Relaxed structures from a DFT study of interstitial H in amorphous Ga-Zn oxide (Ga:Zn = 1:1)

They can include metastable forms and reference structures, such as a clean host or a free molecule. Learned potentials proposed many of the starting structures, and made any amorphous part.

A periodic cell (Ga36HO90Zn36, charge +1), relaxed in r2SCAN:
163
Lattice="12.6629 0 0 0 12.6629 0 0 0 12.6629" pbc="T T T"
Ga 1.226 5.207 0.051
Zn 3.945 6.506 0.066
O 12.025 12.029 0.062
O 0.997 7.028 0.177
O 6.602 1.617 0.346
Zn 7.713 12.482 0.34
Ga 0.615 10.696 0.379
Zn 2.4 0.49 0.465
O 9.268 0.961 0.532
O 3.597 2.003 0.528
Ga 3.653 9.92 0.461
O 2.362 11.205 0.535
Ga 12.309 7.902 1.067
Ga 10.892 0.41 1.155
O 11.947 1.929 1.23
O 7.875 3.974 1.339
O 8.866 6.372 1.345
O 0.42 4.168 1.395
Ga 7.064 5.774 1.403
Ga 9.615 4.634 1.61
O 6.419 8.207 1.631
Ga 7.734 9.555 1.581
O 0.387 9.48 1.732
O 7.158 11.276 1.726
O 4.048 6.487 2.04
O 1.478 0.622 2.194
Zn 6.853 2.525 2.164
O 3.761 9.299 2.15
Ga 3.839 2.254 2.337
O 11.561 6.861 2.339
Ga 0.697 2.355 2.438
O 5.168 3.489 2.431
O 9.292 9.202 2.552
Ga 4.937 7.986 2.72
O 10.492 12.205 2.717
O 4.342 0.519 2.878
O 10.576 4.202 3.04
Zn 12.31 5.176 2.997
Zn 9.81 7.329 2.997
Zn 1.914 9.322 2.957
O 2.382 3.079 3.052
Ga 4.567 5.079 3.128
O 6.378 5.762 3.124
Zn 6.101 12.233 3.098
Ga 2.653 12.609 3.441
O 7.332 1.181 3.496
Ga 10.143 10.537 3.497
Zn 9.117 0.428 3.844
O 2.545 10.848 3.994
O 12.644 2.489 4.168
O 1.387 8.095 4.349
O 8.891 6.445 4.382
Ga 7.522 5.312 4.543
O 4.916 8.259 4.554
O 11.522 10.038 4.586
O 5.979 11.013 4.573
Zn 10.126 3.297 4.696
O 8.071 3.574 4.684
O 3.692 5.248 4.703
O 8.896 11.295 4.654
Zn 1.629 3.449 4.847
O 0.631 5.251 4.779
Zn 4.282 10.203 4.816
O 2.329 0.611 5.121
Ga 6.982 2.147 5.128
Zn 2.276 6.524 5.06
Ga 12.476 8.552 5.124
Zn 12.329 1.032 5.275
O 10.246 1.349 5.293
O 5.255 2.558 5.378
O 11.194 7.267 5.387
Ga 7.485 10.552 5.545
O 7.715 8.705 5.811
Zn 1.829 11.449 5.792
Ga 6.122 7.725 5.872
Zn 3.835 1.383 5.986
Ga 11.968 5.692 5.999
O 6.518 5.916 5.982
Zn 9.263 7.455 5.988
Zn 4.37 4.191 6.172
O 10.78 4.319 6.243
O 0.122 12.181 6.333
O 7.647 0.96 6.404
O 2.637 3.096 6.452
Zn 11.412 10.759 6.457
O 3.305 10.408 6.562
Ga 9.458 0.647 6.838
O 12.63 9.193 6.921
O 2.513 7.01 6.975
O 4.627 0.151 7.257
O 7.141 11.08 7.282
O 10.01 11.627 7.344
Zn 3.38 8.641 7.384
O 5.415 8.22 7.525
Ga 6.421 0.082 7.595
Ga 9.789 4.726 7.725
Zn 6.777 4.867 7.657
O 9.262 6.52 7.74
O 8.286 3.719 7.782
O 12.23 6.173 7.772
O 5.03 4.179 7.948
Zn 0.605 0.103 8.136
O 0.297 2.076 8.108
Ga 1.854 3.023 8.094
Ga 12.479 7.944 8.246
Ga 3.773 11.304 8.163
Zn 6.666 9.582 8.443
O 9.749 1.293 8.602
Ga 2.313 6.326 8.641
O 2.398 12.358 8.814
O 1.645 4.636 8.943
O 6.547 1.242 9.046
Zn 5.142 2.568 8.962
H 10.273 8.893 9.046
Zn 8.142 2.323 9.129
Zn 5.316 6.94 9.065
O 3.15 9.563 9.111
Zn 11.37 2.265 9.203
O 5.329 11.002 9.229
Zn 10.255 11.958 9.236
Ga 8.444 7.081 9.316
O 8.323 8.896 9.279
O 3.13 2.486 9.38
O 10.709 4.259 9.353
O 6.958 5.944 9.37
O 11.152 8.634 9.398
Zn 12.529 5.156 9.568
O 1.007 7.349 9.568
O 12.136 12.275 9.582
O 3.734 6.222 9.772
Ga 2.835 0.838 10.155
Zn 3.419 4.352 10.447
O 5.825 8.36 10.381
Ga 4.29 9.325 10.484
O 8.2 3.51 10.829
O 10.096 10.832 10.779
Ga 5.67 11.887 10.806
O 5.213 3.45 10.893
Ga 9.701 4.617 10.89
O 9.275 6.394 10.853
Zn 8.312 10.126 10.862
O 4.492 0.619 11.011
Zn 6.593 4.807 10.951
Ga 11.38 9.593 11.045
O 11.518 1.963 11.146
Ga 12.449 0.37 11.182
O 7.405 11.806 11.218
Zn 1.539 8.127 11.257
O 1.545 0.835 11.43
O 0.076 4.53 11.421
O 0.503 9.806 11.412
O 4.832 10.542 11.865
O 3.391 8.378 11.99
Ga 5.062 2.068 12.107
O 2.95 4.973 12.226
Zn 6.425 7.997 12.154
Zn 8.389 2.495 12.475
Ga 11.933 3.208 12.509
O 6.129 6.038 12.489
Zn 9.409 7.498 12.471
O 11.054 8.428 12.462
O 8.097 8.979 12.465
O 10.269 4.112 12.601

A periodic cell (Ga36HO90Zn36, charge +1), relaxed in HSE06:
163
Lattice="12.6629 0 0 0 12.6629 0 0 0 12.6629" pbc="T T T"
Ga 1.214 5.205 0.05
Zn 3.926 6.503 0.087
O 12.028 12.033 0.062
O 0.984 7.022 0.178
O 6.604 1.621 0.339
Zn 7.716 12.486 0.33
Ga 0.604 10.691 0.377
Zn 2.407 0.483 0.459
O 9.28 0.953 0.512
O 3.61 1.996 0.515
Ga 3.632 9.915 0.458
O 2.346 11.196 0.535
Ga 12.303 7.899 1.067
Ga 10.895 0.41 1.152
O 11.951 1.925 1.232
O 7.893 3.952 1.347
O 8.861 6.352 1.347
O 0.415 4.164 1.39
Ga 7.072 5.726 1.401
Ga 9.626 4.627 1.611
O 6.403 8.246 1.633
Ga 7.734 9.565 1.581
O 0.379 9.475 1.724
O 7.169 11.284 1.724
O 4.062 6.49 2.05
O 3.74 9.285 2.139
O 1.496 0.627 2.189
Zn 6.835 2.517 2.16
Ga 3.832 2.258 2.32
O 11.552 6.858 2.332
Ga 0.7 2.346 2.439
O 5.157 3.494 2.425
O 9.289 9.209 2.551
Ga 4.933 8 2.716
O 10.489 12.203 2.711
O 4.344 0.527 2.858
O 2.38 3.08 3.037
O 10.572 4.198 3.045
Zn 12.305 5.175 2.997
Zn 9.799 7.331 2.99
Zn 1.9 9.325 2.965
Ga 4.574 5.082 3.133
O 6.389 5.746 3.115
Zn 6.105 12.236 3.096
Ga 2.667 12.612 3.432
O 7.337 1.189 3.502
Ga 10.143 10.539 3.494
Zn 9.118 0.422 3.85
O 2.555 10.854 3.985
O 0 2.475 4.165
O 8.888 6.453 4.384
O 1.37 8.097 4.354
Ga 7.522 5.322 4.543
O 4.929 8.267 4.548
O 11.516 10.035 4.583
O 5.982 11.02 4.573
O 8.895 11.289 4.647
Zn 10.104 3.317 4.713
O 8.061 3.585 4.696
O 3.694 5.252 4.7
Zn 1.633 3.445 4.839
O 0.625 5.25 4.786
Zn 4.286 10.206 4.821
O 2.355 0.609 5.106
Ga 6.987 2.149 5.128
Zn 2.265 6.523 5.069
Ga 12.464 8.553 5.132
Zn 12.303 1.032 5.277
O 10.24 1.355 5.298
O 5.262 2.553 5.369
O 11.192 7.266 5.397
Ga 7.484 10.558 5.541
O 7.709 8.714 5.816
Zn 1.847 11.463 5.781
Ga 6.123 7.733 5.873
Zn 3.847 1.378 5.987
Ga 11.966 5.697 6.003
O 6.526 5.932 5.977
Zn 9.256 7.452 5.995
Zn 4.365 4.173 6.165
O 10.778 4.33 6.253
O 0.139 12.188 6.333
O 7.652 0.969 6.405
O 2.632 3.09 6.453
Zn 11.427 10.77 6.451
O 3.312 10.414 6.567
Ga 9.456 0.651 6.842
O 12.616 9.187 6.926
O 2.508 7.021 6.979
O 4.636 0.15 7.262
O 7.148 11.094 7.272
O 10.021 11.638 7.337
Zn 3.384 8.648 7.391
O 5.417 8.222 7.525
Ga 6.426 0.088 7.595
Ga 9.795 4.733 7.736
Zn 6.782 4.875 7.652
O 8.294 3.735 7.792
O 12.231 6.176 7.771
O 9.262 6.521 7.752
O 5.045 4.169 7.933
Zn 0.613 0.107 8.142
O 0.307 2.078 8.119
Ga 1.858 3.024 8.094
Ga 12.472 7.942 8.248
Ga 3.782 11.305 8.165
Zn 6.671 9.589 8.423
O 9.755 1.298 8.598
Ga 2.303 6.325 8.633
O 2.412 12.362 8.812
O 1.638 4.637 8.929
O 6.556 1.253 9.033
Zn 5.142 2.573 8.966
Zn 8.15 2.329 9.123
Zn 5.318 6.952 9.078
H 10.269 8.88 9.056
O 3.161 9.57 9.116
Zn 11.375 2.259 9.21
O 5.338 11 9.222
Zn 10.268 11.958 9.23
Ga 8.438 7.078 9.322
O 8.305 8.887 9.285
O 3.127 2.489 9.383
O 10.71 4.262 9.359
O 6.953 5.948 9.369
O 11.146 8.623 9.402
Zn 12.53 5.154 9.568
O 1.007 7.353 9.56
O 12.139 12.291 9.588
O 3.728 6.216 9.748
Ga 2.843 0.84 10.15
Zn 3.424 4.361 10.448
O 5.809 8.349 10.415
Ga 4.283 9.316 10.494
O 8.21 3.512 10.835
O 10.096 10.816 10.764
Ga 5.659 11.87 10.805
O 5.215 3.452 10.897
Ga 9.706 4.615 10.894
Zn 6.6 4.806 10.95
O 9.266 6.386 10.854
Zn 8.312 10.117 10.872
O 4.502 0.62 10.996
Ga 11.37 9.579 11.047
Ga 12.46 0.372 11.188
O 11.54 1.966 11.153
O 7.386 11.787 11.224
Zn 1.524 8.122 11.259
O 1.556 0.821 11.423
O 0.068 4.531 11.426
O 0.486 9.8 11.417
O 4.797 10.547 11.859
O 3.378 8.377 11.992
Ga 5.069 2.062 12.096
O 2.934 4.981 12.222
Zn 6.424 7.989 12.182
Zn 8.394 2.494 12.48
Ga 11.936 3.208 12.516
O 6.143 6.026 12.504
Zn 9.405 7.487 12.476
O 11.051 8.415 12.461
O 8.1 8.971 12.475
O 10.274 4.111 12.604

A periodic cell (Ga36HO90Zn36, net moment 1 μB), relaxed in r2SCAN:
163
Lattice="12.6629 0 0 0 12.6629 0 0 0 12.6629" pbc="T T T"
Zn 4.136 6.534 0.026
Ga 1.299 5.191 0.111
O 12.022 12.065 0.067
O 0.963 6.999 0.218
Ga 0.567 10.686 0.324
O 6.532 1.553 0.399
Ga 3.619 9.948 0.442
Zn 7.639 12.472 0.393
Zn 2.325 0.498 0.485
O 9.253 0.871 0.461
O 2.308 11.212 0.521
O 3.527 2.004 0.571
Ga 12.299 7.907 1.099
Ga 10.866 0.417 1.16
O 11.878 1.973 1.247
O 7.974 3.767 1.277
O 0.438 4.175 1.441
O 8.851 6.38 1.428
Ga 6.975 6.36 1.513
Ga 9.539 4.597 1.617
Ga 7.717 9.513 1.559
O 0.383 9.498 1.712
O 7.086 11.215 1.732
O 4.199 6.506 2.038
O 6.555 8.146 2.052
O 3.763 9.355 2.137
O 1.395 0.616 2.214
Zn 6.851 2.557 2.209
Ga 3.803 2.256 2.374
O 5.138 3.467 2.435
O 11.574 6.906 2.401
Ga 0.64 2.364 2.464
O 9.328 9.201 2.506
O 10.476 12.219 2.736
Ga 4.87 8.061 2.805
O 4.283 0.517 2.925
Zn 1.889 9.372 2.946
Zn 12.288 5.194 3.007
O 2.333 3.033 3.108
O 10.54 4.269 3.068
Ga 4.671 5.083 3.15
Zn 9.818 7.316 3.07
Zn 6.059 12.237 3.111
O 6.494 5.634 3.16
O 7.297 1.163 3.536
Ga 10.146 10.529 3.486
Ga 2.579 12.64 3.472
Zn 9.081 0.41 3.876
O 2.497 10.874 4.007
O 12.576 2.483 4.2
O 1.425 8.107 4.335
O 8.923 6.488 4.517
Ga 7.589 5.296 4.638
O 4.788 8.271 4.625
O 11.545 10.034 4.569
O 5.945 11.008 4.577
Zn 10.155 3.292 4.706
O 3.748 5.274 4.7
O 8.889 11.26 4.66
O 8.098 3.542 4.764
O 0.652 5.245 4.787
Zn 1.589 3.425 4.885
Zn 4.237 10.255 4.876
Zn 2.313 6.526 5.053
Ga 12.523 8.562 5.129
O 2.238 0.631 5.158
Ga 6.971 2.128 5.185
Zn 12.265 0.991 5.279
O 10.204 1.337 5.316
O 11.26 7.251 5.337
O 5.245 2.589 5.367
Ga 7.45 10.547 5.548
O 7.645 8.691 5.71
Zn 1.732 11.447 5.801
Ga 6.076 7.693 5.853
Zn 3.805 1.417 5.957
Ga 11.991 5.68 6.012
O 6.517 5.901 6.036
Zn 9.352 7.672 5.98
Zn 4.436 4.23 6.192
O 10.788 4.321 6.27
O 0.009 12.125 6.347
O 7.596 0.917 6.461
O 2.654 3.13 6.464
Zn 11.28 10.65 6.483
H 9.988 9.135 6.641
O 3.224 10.442 6.566
Ga 9.408 0.668 6.871
O 12.648 9.186 6.942
O 2.489 7.033 6.971
O 4.606 0.156 7.16
O 7.137 11.002 7.302
Zn 3.345 8.677 7.389
O 9.979 11.657 7.387
O 5.342 8.203 7.464
Ga 9.81 4.79 7.749
O 9.324 6.6 7.724
Ga 6.354 12.652 7.706
O 12.24 6.167 7.78
O 8.287 3.826 7.854
Zn 6.83 5.055 7.865
O 5.072 4.255 7.981
Zn 0.544 0.124 8.117
O 0.275 2.105 8.113
Ga 1.852 3.026 8.095
Ga 3.724 11.376 8.141
Ga 12.465 7.938 8.28
Zn 6.566 9.545 8.515
O 9.726 1.328 8.619
Ga 2.304 6.324 8.625
O 2.357 12.451 8.782
O 1.637 4.642 8.927
Zn 5.147 2.635 8.985
Zn 5.276 6.885 8.965
O 6.522 1.29 9.054
Zn 8.116 2.369 9.133
O 3.132 9.684 9.083
O 5.365 11.258 9.11
Zn 11.342 2.304 9.214
Ga 9.397 7.562 9.281
Zn 10.233 11.944 9.268
O 3.13 2.525 9.394
O 10.713 4.325 9.394
O 11.079 8.421 9.43
Zn 12.552 5.142 9.616
O 6.877 6.011 9.64
O 1.032 7.351 9.574
O 8.15 8.84 9.565
O 12.102 12.321 9.591
O 3.699 6.245 9.787
O 5.677 8.499 10.106
Ga 2.804 0.879 10.165
Zn 3.412 4.383 10.481
Ga 4.135 9.275 10.518
O 10.117 10.805 10.8
Ga 5.612 11.9 10.804
O 8.218 3.508 10.869
Ga 9.655 4.685 10.912
O 9.344 6.5 10.861
O 4.434 0.631 11.046
O 5.176 3.431 10.966
Ga 11.356 9.493 10.965
Zn 8.317 10.194 11.009
Zn 6.568 4.744 11.068
Zn 7.034 7.58 11.095
Ga 12.409 0.417 11.19
O 11.477 2.009 11.16
Zn 1.48 8.063 11.305
O 7.342 11.823 11.255
O 1.508 0.871 11.434
O 0.223 4.469 11.439
O 0.472 9.777 11.369
O 4.717 10.569 11.785
O 3.334 8.375 12.014
Ga 5.01 2.044 12.169
O 3.029 5.031 12.282
Zn 8.35 2.44 12.502
Ga 11.92 3.26 12.517
O 6.206 6.214 12.483
O 11.06 8.447 12.491
O 8.004 8.856 12.47
O 10.36 4.312 12.604
Zn 9.449 7.493 12.589

A periodic cell (Ga36HO90Zn36, net moment 1 μB), relaxed in HSE06:
163
Lattice="12.6629 0 0 0 12.6629 0 0 0 12.6629" pbc="T T T"
Zn 4.127 6.529 0.034
Ga 1.289 5.191 0.11
O 12.027 12.063 0.068
O 0.952 6.995 0.217
Ga 0.561 10.68 0.325
O 9.265 0.859 0.449
O 6.537 1.556 0.391
Ga 3.604 9.94 0.44
Zn 7.641 12.474 0.383
Zn 2.34 0.491 0.47
O 3.54 2.002 0.546
O 2.3 11.202 0.518
Ga 12.297 7.904 1.103
Ga 10.87 0.414 1.16
O 11.89 1.962 1.248
O 7.988 3.748 1.29
O 0.436 4.17 1.436
O 8.841 6.367 1.42
Ga 6.97 6.367 1.511
Ga 9.538 4.594 1.622
Ga 7.717 9.512 1.556
O 0.384 9.491 1.708
O 7.092 11.211 1.721
O 4.194 6.509 2.041
O 6.552 8.148 2.047
O 3.751 9.338 2.127
O 1.424 0.627 2.201
Zn 6.836 2.558 2.205
Ga 3.801 2.257 2.345
O 5.128 3.47 2.437
O 11.571 6.903 2.401
Ga 0.653 2.36 2.459
O 9.322 9.209 2.506
O 10.474 12.215 2.732
Ga 4.869 8.061 2.8
O 4.298 0.521 2.88
Zn 12.28 5.187 3.008
Zn 1.877 9.37 2.964
O 2.343 3.045 3.082
O 10.539 4.253 3.065
Ga 4.653 5.082 3.144
O 6.474 5.631 3.144
Zn 9.811 7.323 3.053
Zn 6.071 12.234 3.105
Ga 2.609 12.641 3.445
O 7.302 1.169 3.538
Ga 10.134 10.533 3.491
Zn 9.085 0.409 3.878
O 2.516 10.883 3.992
O 12.608 2.487 4.189
O 1.394 8.12 4.357
O 8.908 6.462 4.47
Ga 7.565 5.294 4.615
O 4.808 8.279 4.615
O 11.515 10.03 4.588
O 5.948 11.019 4.581
O 8.874 11.262 4.65
Zn 10.119 3.319 4.72
O 3.74 5.282 4.696
O 8.082 3.548 4.768
O 0.642 5.251 4.797
Zn 1.611 3.436 4.867
Zn 4.246 10.253 4.873
O 2.297 0.645 5.12
Zn 2.292 6.531 5.068
Ga 12.488 8.559 5.15
Ga 6.977 2.122 5.185
Zn 12.246 1.026 5.281
O 10.202 1.345 5.322
O 5.262 2.594 5.372
O 11.233 7.254 5.376
Ga 7.447 10.553 5.551
O 7.652 8.7 5.727
Zn 1.788 11.495 5.785
Ga 6.08 7.706 5.855
Zn 3.831 1.422 5.959
Ga 11.985 5.687 6.018
O 6.535 5.922 6.029
Zn 9.301 7.57 5.991
Zn 4.431 4.226 6.188
O 10.784 4.329 6.278
O 0.073 12.184 6.345
O 7.605 0.916 6.458
O 2.653 3.131 6.465
Zn 11.375 10.733 6.473
O 3.239 10.451 6.567
H 9.783 9.144 6.782
Ga 9.41 0.653 6.871
O 2.49 7.041 6.979
O 12.604 9.18 6.959
O 4.616 0.157 7.169
O 7.139 11.011 7.303
Zn 3.348 8.686 7.391
O 9.992 11.641 7.363
O 5.343 8.204 7.462
O 9.328 6.58 7.749
Ga 6.36 12.657 7.705
Ga 9.82 4.773 7.766
O 12.247 6.163 7.784
O 8.295 3.824 7.863
Zn 6.841 5.051 7.856
O 5.084 4.262 7.97
Zn 0.571 0.15 8.136
O 0.287 2.122 8.125
Ga 1.861 3.038 8.096
Ga 3.735 11.376 8.144
Ga 12.444 7.931 8.289
Zn 6.564 9.543 8.512
O 9.733 1.319 8.609
Ga 2.288 6.33 8.625
O 2.379 12.455 8.786
O 1.637 4.647 8.925
O 6.528 1.299 9.038
Zn 5.15 2.646 8.983
Zn 5.27 6.888 8.972
Zn 8.13 2.36 9.132
O 3.137 9.692 9.083
O 5.368 11.251 9.112
Zn 11.347 2.281 9.225
Zn 10.252 11.928 9.248
Ga 9.381 7.544 9.301
O 3.132 2.529 9.393
O 10.716 4.316 9.404
O 11.064 8.394 9.448
Zn 12.554 5.131 9.62
O 6.871 6.016 9.635
O 1.025 7.36 9.57
O 8.144 8.829 9.567
O 12.103 12.349 9.59
O 3.687 6.247 9.775
O 5.667 8.502 10.11
Ga 2.819 0.886 10.162
Zn 3.418 4.393 10.484
Ga 4.128 9.279 10.518
O 10.123 10.786 10.779
Ga 5.607 11.884 10.806
O 8.227 3.504 10.874
Ga 9.663 4.671 10.921
O 9.337 6.479 10.87
O 4.449 0.631 11.033
O 5.18 3.436 10.964
Ga 11.348 9.473 10.972
Zn 8.324 10.186 11.011
Zn 6.58 4.745 11.061
Zn 7.015 7.582 11.1
Ga 12.419 0.416 11.198
O 11.498 2.008 11.172
Zn 1.47 8.061 11.306
O 7.33 11.803 11.26
O 1.52 0.855 11.422
O 0.21 4.472 11.449
O 0.456 9.77 11.377
O 4.696 10.57 11.786
O 3.326 8.379 12.006
Ga 5.023 2.042 12.152
O 3.014 5.037 12.28
Zn 8.36 2.438 12.513
Ga 11.923 3.257 12.529
O 6.202 6.212 12.487
O 11.056 8.437 12.498
O 8.005 8.848 12.473
O 10.358 4.297 12.611
Zn 9.446 7.484 12.587

A periodic cell (Ga36HO90Zn36, charge +1), relaxed in r2SCAN:
163
Lattice="12.6629 0 0 0 12.6629 0 0 0 12.6629" pbc="T T T"
Ga 1.227 5.201 0.038
Zn 3.955 6.483 0.068
O 12.016 12.042 0.053
O 1.004 7.021 0.18
Ga 0.569 10.665 0.308
O 6.584 1.654 0.375
Ga 3.625 9.92 0.446
Zn 7.655 12.54 0.437
Zn 2.38 0.48 0.461
O 3.58 2 0.539
O 2.323 11.19 0.469
O 9.248 0.974 0.574
Ga 12.303 7.898 1.046
Ga 10.886 0.407 1.159
O 11.944 1.922 1.242
O 7.859 4.007 1.341
O 0.425 4.156 1.382
Ga 7.057 5.837 1.41
O 8.868 6.39 1.352
Ga 9.601 4.644 1.617
O 6.433 8.166 1.646
Ga 7.722 9.536 1.623
O 0.384 9.478 1.699
O 7.122 11.251 1.752
O 4.053 6.482 2.036
O 3.754 9.302 2.133
O 1.48 0.609 2.198
Zn 6.856 2.561 2.196
Ga 3.831 2.249 2.343
O 11.565 6.85 2.319
Ga 0.693 2.339 2.446
O 5.154 3.488 2.436
O 9.295 9.199 2.567
Ga 4.925 7.99 2.714
O 10.491 12.194 2.72
O 4.341 0.519 2.896
Zn 1.892 9.334 2.944
O 10.58 4.2 3.032
Zn 12.317 5.171 2.984
Zn 9.833 7.328 3.006
O 2.371 3.068 3.061
Ga 4.572 5.078 3.134
O 6.379 5.755 3.132
Zn 6.092 12.234 3.142
O 7.324 1.182 3.505
Ga 10.157 10.531 3.518
Ga 2.651 12.61 3.451
Zn 9.111 0.422 3.836
O 2.546 10.845 3.991
O 12.636 2.475 4.175
O 1.395 8.095 4.34
O 8.895 6.432 4.369
Ga 7.53 5.297 4.542
O 4.927 8.264 4.545
O 11.529 10.024 4.604
O 5.985 11.004 4.606
Zn 10.144 3.277 4.679
O 8.081 3.559 4.685
O 3.701 5.251 4.705
O 8.893 11.293 4.653
O 0.644 5.242 4.76
Zn 4.28 10.201 4.822
Zn 1.624 3.438 4.855
Zn 2.282 6.523 5.049
O 2.328 0.614 5.13
Ga 12.492 8.54 5.145
Ga 6.992 2.137 5.154
Zn 12.313 1.011 5.273
O 10.24 1.332 5.289
O 5.273 2.583 5.402
O 11.208 7.244 5.367
Ga 7.501 10.545 5.565
O 7.742 8.695 5.81
Zn 1.823 11.447 5.789
Ga 6.142 7.725 5.856
Zn 3.844 1.399 5.974
Ga 11.989 5.676 5.992
O 6.531 5.917 5.98
Zn 9.291 7.445 5.962
Zn 4.381 4.218 6.19
O 10.804 4.293 6.224
O 0.12 12.172 6.341
O 7.64 0.929 6.417
O 2.653 3.114 6.453
Zn 11.445 10.711 6.51
O 3.299 10.413 6.561
Ga 9.454 0.62 6.831
O 12.651 9.155 6.935
O 2.591 6.98 6.956
O 4.633 0.145 7.215
O 7.177 11.057 7.31
O 10.011 11.598 7.335
Zn 3.368 8.646 7.363
O 5.427 8.228 7.504
Ga 6.41 0.051 7.635
Ga 9.819 4.68 7.707
Zn 6.809 4.882 7.658
O 9.29 6.482 7.704
O 8.295 3.71 7.78
O 12.279 6.141 7.755
O 5.048 4.231 7.973
Zn 0.628 0.132 8.122
O 0.315 2.104 8.105
Ga 1.877 3.039 8.097
Ga 3.773 11.328 8.154
Ga 12.368 7.931 8.302
Zn 6.55 9.615 8.465
O 9.759 1.284 8.587
Ga 2.326 6.351 8.631
O 2.402 12.366 8.825
O 6.543 1.263 9.045
Zn 5.157 2.596 8.962
O 1.708 4.642 8.978
Zn 5.354 6.928 9.023
H 9.201 9.183 8.962
Zn 8.155 2.309 9.126
O 3.211 9.587 9.089
Zn 11.385 2.245 9.204
O 5.367 11.127 9.191
Zn 10.286 11.944 9.215
O 10.726 4.252 9.346
Ga 8.586 7.02 9.31
O 11.011 8.528 9.338
O 8.322 8.893 9.295
O 3.16 2.48 9.365
O 7.018 5.985 9.372
Zn 12.561 5.166 9.56
O 1.015 7.329 9.559
O 12.14 12.34 9.563
O 3.76 6.287 9.772
Ga 2.834 0.853 10.164
O 5.881 8.431 10.303
Zn 3.432 4.391 10.418
Ga 4.265 9.261 10.5
O 10.131 10.804 10.74
O 8.214 3.504 10.827
Ga 5.639 11.896 10.833
O 5.22 3.477 10.903
Ga 9.736 4.583 10.897
Zn 6.623 4.816 10.941
O 9.295 6.364 10.886
Ga 11.367 9.445 10.879
O 4.477 0.633 11.045
Zn 8.369 10.286 11.095
Ga 12.441 0.386 11.186
O 11.498 1.975 11.159
Zn 1.515 8.1 11.249
O 7.368 11.889 11.289
O 1.534 0.87 11.429
O 0.061 4.535 11.418
O 0.474 9.774 11.352
O 4.822 10.512 11.843
O 3.393 8.354 11.983
Ga 5.046 2.099 12.121
Zn 6.449 7.996 12.09
O 2.951 4.968 12.21
O 11.055 8.432 12.443
Zn 8.381 2.509 12.492
Ga 11.938 3.209 12.527
O 6.137 6.071 12.469
Zn 9.433 7.493 12.49
O 8.092 8.976 12.486
O 10.267 4.102 12.62
